Relaxed point defects in Ba2Ta2O7 (Cmcm)

Each is one defect in a periodic cell, named by the atoms that it adds and removes. Nearby atoms may have rearranged, and its site needn't be the most stable one. Unless it was free, the lattice is the bulk crystal's, which may come from another functional.

Hf in place of one Ta atom (Ba16HfO56Ta15, charge +3), loosely relaxed in HSE06:
88
Lattice="8.0839 0 5.882 -8.0839 0 5.882 2.021 -13.6827 0" pbc="T T T"
O -0.091 -9.473 1.416
Ba -0.129 -12.353 1.47
Hf 1.816 -9.698 1.497
Ba 2.03 -4.697 1.499
Ta -0.043 -1.53 1.479
O 1.996 -1.396 1.48
O 2.288 -7.729 1.939
O -2.039 -8.023 2.786
O 1.979 -13.681 2.94
O 6.05 -13.675 2.932
O -0.012 -2.791 2.9
O 3.999 -2.768 2.923
O -2.027 -10.914 2.968
O 1.921 -10.91 2.98
O 0.104 -5.67 3.064
O 3.969 -5.593 3.076
Ba -4.035 -8.047 4.303
Ba 4.048 -7.949 4.332
O -4.068 -12.317 4.406
O -0.035 -12.326 4.443
O 4.003 -12.31 4.376
Ta -2.053 -12.128 4.422
Ta 6.024 -12.148 4.412
Ba -0.036 -8.026 4.398
Ta -4.078 -4.442 4.376
Ta -0.02 -4.442 4.424
O -2.046 -4.211 4.399
Ba -2.07 -1.49 4.41
Ba 2.011 -1.457 4.409
Ba 6.025 -1.453 4.426
Ta 1.986 -12.249 4.492
Ta 4.033 -4.391 4.464
O 6.054 -4.163 4.489
O 1.991 -4.135 4.461
O -4.209 -5.682 5.72
O -0.049 -5.713 5.739
O 6.027 -13.66 5.845
O -6.018 -10.781 5.778
O 4.031 -5.664 5.769
O 8.216 -5.644 5.771
O 10.065 -13.626 5.899
O 2.026 -10.967 5.878
O -2.099 -10.942 5.912
O 6.021 -10.91 5.858
O 2.04 -8.094 5.948
O -4.087 -2.809 5.929
O -0.036 -2.8 5.905
O 4.009 -2.751 5.893
O 8.097 -2.756 5.911
O -4.072 -0.027 5.887
O -0.024 -0.018 5.852
O -2.058 -8.148 6.007
O 5.993 -8.023 5.979
O -4.611 -8.085 7.069
Ba -4.031 -12.333 7.346
O 0.047 -9.593 7.272
Ta 2.062 -9.314 7.317
Ta 5.977 -9.268 7.317
Ba -2.115 -5.675 7.315
Ba 1.979 -5.595 7.348
Ba 6.108 -5.562 7.345
Ta -4.045 -1.539 7.349
O 6.027 -1.385 7.345
Ba -0.023 -12.304 7.354
Ba 4.041 -12.274 7.36
O 4.021 -9.551 7.395
Ta -1.816 -9.337 7.396
Ta -0.024 -1.621 7.356
Ta 3.998 -1.567 7.372
O -2.029 -1.386 7.351
O 1.978 -1.386 7.355
O -4.093 -9.332 7.66
O -1.865 -8.059 8.711
O 1.961 -8.076 8.673
O 2.005 -10.953 8.796
O -2.091 -10.912 8.783
O -0.036 -2.782 8.818
O 4.02 -2.782 8.801
O 4.017 -0.01 8.807
O 1.991 -13.68 8.858
O 4.035 -5.69 8.922
O -0.067 -5.669 8.965
Ta 1.994 -12.204 10.214
O 2 -4.126 10.222
O -0.026 -12.271 10.29
Ta -0.02 -4.413 10.286
Ba 2.008 -1.446 10.305
Ba 0.027 -7.971 10.385

Hf in place of one Ta atom (Ba16HfO56Ta15, charge +2, atomic moments summing to 0.8 μB), loosely relaxed in HSE06:
88
Lattice="8.0839 0 5.882 -8.0839 0 5.882 2.021 -13.6827 0" pbc="T T T"
O 2.023 -13.666 0.011
O 2.024 -7.563 0.812
Ba -0.063 -12.31 1.47
Hf 2.02 -9.662 1.47
O -0.025 -9.485 1.468
Ba 2.033 -4.669 1.472
Ta -0.013 -1.528 1.471
O 2.027 -1.418 1.469
O 2.024 -7.572 2.154
O -2.068 -8.05 2.826
O 2.023 -13.668 2.928
O 0.025 -2.775 2.914
O 4.026 -2.799 2.909
O -2.012 -10.938 2.952
O 2.017 -10.865 3.019
O 0.094 -5.644 3.055
O 3.957 -5.646 3.065
O -4.043 -12.328 4.411
O 0.003 -12.336 4.411
O 4.041 -12.328 4.407
Ta -2.019 -12.152 4.408
Ta 6.065 -12.152 4.415
Ba -0.008 -8.051 4.38
Ba -4.037 -8.05 4.445
Ba 4.048 -8.047 4.379
Ta -4.04 -4.434 4.385
Ta 0.001 -4.434 4.428
Ta 4.045 -4.433 4.441
O -2.018 -4.198 4.398
O 6.066 -4.195 4.424
Ba -2.037 -1.48 4.402
Ba 2.04 -1.461 4.413
Ba 6.048 -1.479 4.421
Ta 2.022 -12.229 4.482
O 2.021 -4.143 4.457
O -0.017 -5.701 5.743
O -6.065 -10.862 5.801
O 4.058 -5.704 5.752
O -4.127 -5.647 5.76
O 8.178 -5.643 5.772
O 2.024 -10.972 5.889
O -2.024 -10.942 5.87
O 6.069 -10.936 5.87
O -4.055 -2.799 5.914
O -0.015 -2.796 5.898
O 4.049 -2.789 5.898
O 8.108 -2.774 5.909
O -4.04 -0.026 5.887
O 0.002 -0.021 5.853
O 4.042 -0.023 5.884
O -1.978 -8.054 5.999
O 2.021 -8.093 5.984
O 6.016 -8.048 5.999
O 0.008 -9.575 7.349
Ba -3.981 -12.314 7.352
Ba -0.014 -12.265 7.352
Ba 4.062 -12.269 7.352
O 4.034 -9.574 7.354
O -4.018 -9.492 7.353
Ta -1.988 -9.3 7.353
Ta 2.02 -9.323 7.352
Ta 6.029 -9.293 7.353
Ba 2.019 -5.652 7.354
Ba -2.068 -5.628 7.354
Ba 6.109 -5.618 7.356
Ta 0.004 -1.61 7.353
Ta 4.034 -1.571 7.353
Ta -4.017 -1.541 7.353
O -2.005 -1.391 7.353
O 2.007 -1.403 7.351
O 6.062 -1.392 7.353
O -1.974 -8.056 8.71
O 2.017 -8.094 8.722
O 2.021 -10.972 8.814
O -2.021 -10.943 8.833
O -0.013 -2.796 8.807
O 4.047 -2.792 8.805
O -4.04 -0.026 8.817
O 0.002 -0.021 8.848
O 4.042 -0.025 8.82
O -0.017 -5.7 8.965
O 4.056 -5.706 8.957
Ta 2.022 -12.228 10.223
O 0.003 -12.335 10.295
Ba -0.007 -8.049 10.331
Ta 0.001 -4.433 10.28
O 2.021 -4.142 10.253
Ba 2.04 -1.46 10.293

Hf in place of one Ta atom (Ba16HfO56Ta15, charge +1), loosely relaxed in HSE06:
88
Lattice="8.0839 0 5.882 -8.0839 0 5.882 2.021 -13.6827 0" pbc="T T T"
O 2.021 -13.652 0.017
O 2.022 -7.668 0.728
Ba -0.057 -12.291 1.47
O -0.077 -9.56 1.468
Hf 2.02 -9.58 1.47
Ba 2.034 -4.911 1.473
Ta -0.006 -1.524 1.471
O 2.024 -1.396 1.468
O 2.022 -7.677 2.229
O -2.099 -8.06 2.832
O 2.022 -13.655 2.921
O 0.021 -2.751 2.923
O 4.027 -2.785 2.917
O -2.036 -10.953 2.953
O 0.037 -5.616 3.047
O 2.019 -10.836 3.051
O 4.017 -5.626 3.059
Ba 0.025 -8.028 4.292
Ba 4.018 -8.032 4.295
O -4.045 -12.333 4.418
O 0.004 -12.337 4.403
O 4.039 -12.333 4.401
Ta -2.019 -12.153 4.411
Ta 6.064 -12.153 4.412
Ta -4.036 -4.412 4.396
Ta -0.001 -4.408 4.421
Ta 4.049 -4.412 4.432
O -2.018 -4.167 4.398
O 6.066 -4.165 4.42
O 2.023 -4.14 4.421
Ba -2.032 -1.46 4.405
Ba 2.035 -1.452 4.411
Ba 6.052 -1.459 4.418
Ta 2.022 -12.2 4.463
Ba -4.066 -8.032 4.533
O 0.003 -5.686 5.727
O 4.039 -5.69 5.737
O -6.064 -10.832 5.766
O -4.064 -5.625 5.769
O 8.117 -5.613 5.782
O -2.002 -10.954 5.868
O 2.024 -10.979 5.896
O 6.045 -10.951 5.868
O -4.053 -2.784 5.904
O -0.009 -2.783 5.895
O 4.047 -2.782 5.896
O 8.101 -2.748 5.897
O -4.04 -0.025 5.887
O 0 -0.023 5.863
O 4.044 -0.026 5.887
O -1.943 -8.061 5.995
O 2.02 -8.095 5.98
O 5.984 -8.058 5.997
O 0.024 -9.603 7.35
O 2.012 -1.398 7.35
Ba -3.986 -12.291 7.352
Ba -0.006 -12.271 7.352
Ba 4.051 -12.273 7.352
O -3.966 -9.562 7.35
O 4.017 -9.602 7.355
Ta -1.973 -9.303 7.353
Ta 2.019 -9.322 7.354
Ta 6.013 -9.301 7.354
Ba -2.02 -5.652 7.357
Ba 2.02 -5.686 7.354
Ba 6.062 -5.646 7.358
Ta 0.002 -1.586 7.353
Ta 4.037 -1.562 7.353
Ta -4.029 -1.547 7.353
O -2.011 -1.392 7.353
O 6.064 -1.388 7.354
O -1.942 -8.064 8.714
O 2.017 -8.099 8.73
O -2 -10.955 8.835
O 2.021 -10.982 8.804
O -0.006 -2.785 8.807
O 4.043 -2.784 8.807
O -4.041 -0.026 8.816
O 0.001 -0.024 8.838
O 4.043 -0.028 8.816
O 0.006 -5.687 8.983
O 4.035 -5.693 8.974
Ta 2.021 -12.199 10.242
O 0.004 -12.336 10.301
Ta -0.001 -4.407 10.288
O 2.023 -4.139 10.292
Ba 2.035 -1.452 10.294
Ba 0.024 -8.025 10.421

Hf in place of one Ta atom (Ba16HfO56Ta15, atomic moments summing to 0.8 μB), loosely relaxed in HSE06:
88
Lattice="8.0839 0 5.882 -8.0839 0 5.882 2.021 -13.6827 0" pbc="T T T"
O 2.022 -13.669 0.005
Ba -0.03 -12.252 1.466
O -0.082 -9.559 1.459
Hf 2.021 -9.405 1.466
Ba 2.028 -5.292 1.47
Ta 0.001 -1.529 1.467
O 2.023 -1.378 1.465
O 2.019 -7.834 2.654
O -2.071 -8.034 2.815
O 2.021 -13.671 2.925
O 0.009 -2.752 2.922
O 4.038 -2.765 2.918
O -2.039 -10.935 2.956
O 2.019 -10.892 3.007
O -0.007 -5.623 3.055
O 4.059 -5.628 3.061
Ba 4.028 -8.053 4.337
Ba 0.015 -8.049 4.341
O -4.042 -12.329 4.408
O 0.003 -12.328 4.405
O 4.042 -12.328 4.399
Ta 2.022 -12.163 4.43
Ta -2.019 -12.145 4.407
Ta 6.064 -12.145 4.408
Ta -4.035 -4.395 4.409
Ta 0.001 -4.394 4.408
Ta 4.048 -4.394 4.411
O -2.017 -4.145 4.404
O 2.025 -4.143 4.388
O 6.067 -4.144 4.41
Ba -2.023 -1.443 4.405
Ba 2.028 -1.444 4.407
Ba 6.06 -1.444 4.41
Ba -4.054 -8.053 4.48
O 0.014 -5.658 5.73
O 4.034 -5.658 5.734
O -6.059 -10.89 5.805
O -4.023 -5.626 5.761
O 8.075 -5.621 5.766
O 2.026 -10.952 5.88
O -1.998 -10.932 5.856
O 6.039 -10.932 5.856
O -4.044 -2.764 5.894
O 0.001 -2.771 5.891
O 4.045 -2.766 5.892
O 8.09 -2.749 5.891
O -4.04 -0.01 5.882
O 0.002 -0.017 5.876
O 4.045 -0.011 5.88
O 2.023 -8.059 5.995
O -1.968 -8.031 6.004
O 6.007 -8.03 6.005
O -6.059 -7.829 6.166
Ba -0.003 -12.253 7.347
Ba 4.05 -12.254 7.347
Ba -4.012 -12.25 7.348
O -3.959 -9.559 7.35
O 0.022 -9.571 7.345
Ta 6.04 -9.283 7.35
Ta 0.003 -1.555 7.349
Ta -4.038 -1.537 7.349
Ta 4.044 -1.544 7.349
O -2.016 -1.384 7.349
O 2.022 -1.384 7.347
O 6.066 -1.378 7.349
O 4.021 -9.571 7.353
Ta -1.999 -9.282 7.351
Ta 2.021 -9.299 7.351
Ba -1.999 -5.627 7.353
Ba 2.023 -5.65 7.352
Ba 6.047 -5.626 7.353
O 2.018 -8.063 8.709
O -1.966 -8.034 8.699
O 2.022 -10.956 8.814
O -1.994 -10.935 8.837
O 0.003 -2.773 8.803
O 4.043 -2.769 8.802
O -4.039 -0.011 8.814
O 0.002 -0.02 8.817
O 4.045 -0.014 8.815
O 0.016 -5.661 8.973
O 4.032 -5.662 8.969
O 0.003 -12.328 10.294
Ta 2.022 -12.163 10.268
Ta 0.001 -4.393 10.293
O 2.024 -4.143 10.314
Ba 2.029 -1.444 10.291
Ba 0.014 -8.049 10.368

Hf in place of one Ta atom (Ba16HfO56Ta15, charge -1), loosely relaxed in HSE06:
88
Lattice="8.0839 0 5.882 -8.0839 0 5.882 2.021 -13.6827 0" pbc="T T T"
O 0.001 -0.011 0.001
Ba 0 -12.216 1.469
O -0.09 -9.541 1.464
Hf 2.02 -9.259 1.47
Ba 2.024 -5.684 1.471
Ta 0.002 -1.532 1.47
O 2.022 -1.369 1.469
O -2.056 -8.013 2.808
O 2.019 -7.944 2.853
O 0.001 -2.753 2.927
O 4.04 -2.749 2.929
O 0 -0.011 2.937
O -2.039 -10.929 2.963
O 2.02 -10.947 2.984
O -0.021 -5.632 3.064
O 4.07 -5.63 3.065
O -4.039 -12.333 4.409
O -0.002 -12.332 4.412
O 4.045 -12.333 4.409
Ta 2.022 -12.151 4.415
Ta -2.02 -12.142 4.411
Ta 6.063 -12.142 4.41
Ba 0.016 -8.086 4.37
Ba 4.024 -8.084 4.366
Ta -4.04 -4.391 4.421
Ta 0.003 -4.392 4.402
Ta 4.044 -4.39 4.403
O -2.019 -4.136 4.409
O 2.024 -4.142 4.399
O 6.065 -4.135 4.41
Ba -2.02 -1.442 4.411
Ba 2.022 -1.443 4.411
Ba 6.064 -1.442 4.411
Ba -4.059 -8.086 4.455
O 0.014 -5.647 5.735
O 4.033 -5.643 5.738
O -6.059 -10.947 5.836
O -4.012 -5.629 5.76
O 8.06 -5.632 5.761
O -2 -10.926 5.857
O 2.024 -10.944 5.874
O 6.039 -10.928 5.858
O -0.001 -2.767 5.895
O 4.047 -2.758 5.895
O 8.083 -2.753 5.895
O -4.041 -2.749 5.893
O -4.044 -0.002 5.888
O 0.002 -0.022 5.89
O 4.046 -0.006 5.886
O -1.988 -8.01 6.016
O 2.022 -8.038 6.019
O 6.024 -8.011 6.016
O -6.061 -7.942 5.971
O 0.021 -9.565 7.349
Ba -4.043 -12.216 7.352
Ba 0 -12.241 7.351
Ba 4.043 -12.243 7.352
O 4.021 -9.566 7.356
O -3.952 -9.54 7.354
Ta -2.01 -9.263 7.353
Ta 2.02 -9.292 7.353
Ta 6.05 -9.265 7.352
Ba -1.996 -5.61 7.354
Ba 2.022 -5.642 7.353
Ba 6.046 -5.611 7.354
Ta -4.044 -1.532 7.352
Ta 0.001 -1.544 7.352
Ta 4.045 -1.537 7.352
O -2.022 -1.38 7.353
O 2.024 -1.382 7.351
O 6.065 -1.372 7.352
O -1.985 -8.012 8.691
O 2.018 -8.04 8.689
O -1.997 -10.927 8.845
O 2.02 -10.946 8.828
O 0.001 -2.768 8.808
O 4.044 -2.759 8.808
O -4.043 -0.002 8.816
O 0.001 -0.023 8.812
O 4.046 -0.007 8.816
O 0.016 -5.648 8.971
O 4.032 -5.645 8.97
O -0.001 -12.332 10.294
Ta 2.021 -12.151 10.289
Ba 0.015 -8.087 10.342
Ta 0.003 -4.393 10.304
O 2.024 -4.142 10.31
Ba 2.022 -1.444 10.293
